Relaxed structures: Si0.03125Ge0.96875/MgS on Si0.03125Ge0.96875(110)

Each layer is strained to the substrate's lattice, and an alloy is one quasirandom cell.

Bulk Si0.03125Ge0.96875, strained in its (110) plane (Si0.03125Ge0.96875), relaxed in r2SCAN+rVV10:
{"group": "Pmm2", "cell": {"a": 7.98, "b": 7.981, "c": 11.286}, "sites": [["Ge", "1a", 0, 0, 0], ["Ge", "1a", 0, 0, 0.5001], ["Ge", "1b", 0, 0.5, 0], ["Ge", "1b", 0, 0.5, 0.4999], ["Ge", "1c", 0.5, 0, 0], ["Ge", "1c", 0.5, 0, 0.5001], ["Ge", "1d", 0.5, 0.5, 0.5], ["Ge", "2e", 0.2501, 0, 0.125], ["Ge", "2e", 0.2507, 0, 0.6256], ["Ge", "2f", 0.25, 0.5, 0.6249], ["Ge", "2f", 0.2534, 0.5, 0.123], ["Ge", "2g", 0, 0.2501, 0.8749], ["Ge", "2g", 0, 0.2506, 0.3743], ["Ge", "2h", 0.5, 0.25, 0.375], ["Ge", "2h", 0.5, 0.2535, 0.877], ["Ge", "4i", 0.2506, 0.2505, 0.2495], ["Ge", "4i", 0.2506, 0.2506, 0.7506], ["Si", "1d", 0.5, 0.5, 0]]}

Bulk MgS, strained in its (110) plane (MgS), relaxed in r2SCAN+rVV10:
{"group": "Imm2", "cell": {"a": 3.99, "b": 3.992, "c": 5.643}, "sites": [["Mg", "2a", 0, 0, 0], ["S", "2b", 0, 0.5, 0.25]]}

A superlattice of the two layers (62 Ge, 32 Mg, 32 S and 2 Si atoms), relaxed in r2SCAN:
128
Lattice="7.9804 0 0 0 11.286 0 0 0 31.9288" pbc="T T T"
Ge 1.997 4.357 0.915
Ge 5.984 4.357 0.915
Ge 1.946 10.031 0.918
Ge 6.034 10.031 0.918
Si 0 0.138 1.061
Ge 3.99 0.091 1.103
Ge 0 5.747 1.106
Ge 3.99 5.752 1.109
Ge 0 1.67 2.93
Ge 3.99 1.701 2.963
Ge 1.987 3.1 3
Ge 5.993 3.1 3
Ge 0 7.344 2.974
Ge 3.99 7.357 2.967
Ge 1.988 8.762 2.998
Ge 5.992 8.762 2.998
Ge 0 0.271 4.955
Ge 3.99 0.269 4.959
Ge 1.992 4.495 5.001
Ge 5.989 4.495 5.001
Ge 0 5.909 4.964
Ge 3.99 5.913 4.961
Ge 1.993 10.146 5.002
Ge 5.987 10.146 5.002
Ge 0 1.661 6.98
Ge 3.99 1.687 6.958
Ge 1.99 3.088 6.999
Ge 5.991 3.088 6.999
Ge 0 7.33 6.96
Ge 3.99 7.338 6.961
Ge 1.99 8.747 7.001
Ge 5.99 8.747 7.001
Si 0 0.275 8.946
Ge 3.99 0.274 8.953
Ge 1.995 4.507 8.99
Ge 5.985 4.507 8.99
Ge 0 5.917 8.955
Ge 3.99 5.918 8.951
Ge 1.966 10.175 8.99
Ge 6.014 10.175 8.99
Ge 0 1.652 10.911
Ge 3.99 1.678 10.948
Ge 3.99 7.334 10.938
Ge 1.989 3.079 10.981
Ge 5.992 3.079 10.981
Ge 0 7.323 10.951
Ge 1.99 8.74 10.982
Ge 5.991 8.74 10.982
Ge 0 0.285 12.938
Ge 3.99 5.931 12.937
Ge 3.99 0.287 12.952
Ge 1.993 4.516 12.976
Ge 5.987 4.517 12.976
Ge 0 5.93 12.952
Ge 1.995 10.161 12.984
Ge 5.985 10.161 12.984
Ge 1.997 2.922 14.849
Ge 5.984 2.922 14.849
Ge 1.996 8.56 14.851
Ge 5.985 8.56 14.851
Ge 0 1.527 15.036
Ge 3.99 1.526 15.05
Ge 3.99 7.161 15.043
Ge 0 7.167 15.051
S 1.994 4.043 16.977
S 5.986 4.043 16.977
Mg 0 5.477 17.014
Mg 3.99 5.477 17.011
S 1.995 9.687 16.976
S 5.985 9.687 16.976
Mg 0 11.123 17.003
Mg 3.99 11.121 17.012
S 0 1.169 19.045
S 3.99 1.171 19.048
Mg 1.995 2.556 18.955
Mg 5.986 2.556 18.955
S 0 6.815 19.049
S 3.99 6.814 19.047
Mg 1.995 8.201 18.955
Mg 5.986 8.201 18.955
S 1.995 3.975 20.947
S 5.986 3.975 20.947
S 1.995 9.619 20.948
S 5.986 9.619 20.948
Mg 0 5.378 21.006
Mg 3.99 5.378 21.006
Mg 0 11.022 21.007
Mg 3.99 11.02 21.004
Mg 1.995 2.559 22.936
Mg 5.986 2.559 22.936
Mg 1.995 8.204 22.937
Mg 5.986 8.204 22.937
S 0 1.153 22.989
S 3.99 1.156 22.98
S 0 6.799 22.982
S 3.99 6.799 22.983
S 1.994 3.976 24.921
S 5.986 3.976 24.921
S 1.994 9.62 24.923
S 5.986 9.62 24.923
Mg 0 5.381 24.963
Mg 3.99 5.38 24.966
Mg 0 11.026 24.977
Mg 3.99 11.023 24.961
S 3.99 1.156 26.947
Mg 1.995 2.556 26.896
Mg 5.985 2.556 26.896
Mg 1.996 8.197 26.897
Mg 5.985 8.197 26.897
S 0 1.153 26.977
S 0 6.796 26.953
S 3.99 6.794 26.958
S 1.993 3.989 28.857
S 5.988 3.989 28.857
Mg 0 5.381 28.945
S 1.996 9.637 28.853
S 5.984 9.637 28.853
Mg 3.99 11.02 28.932
Mg 3.99 5.38 28.954
Mg 0 11.009 28.961
S 3.99 1.222 30.906
Mg 2.008 2.664 30.896
Mg 5.972 2.664 30.896
S 0 6.874 30.914
S 3.99 6.886 30.921
Mg 1.99 8.317 30.903
Mg 5.99 8.317 30.903
S 0 1.207 30.984
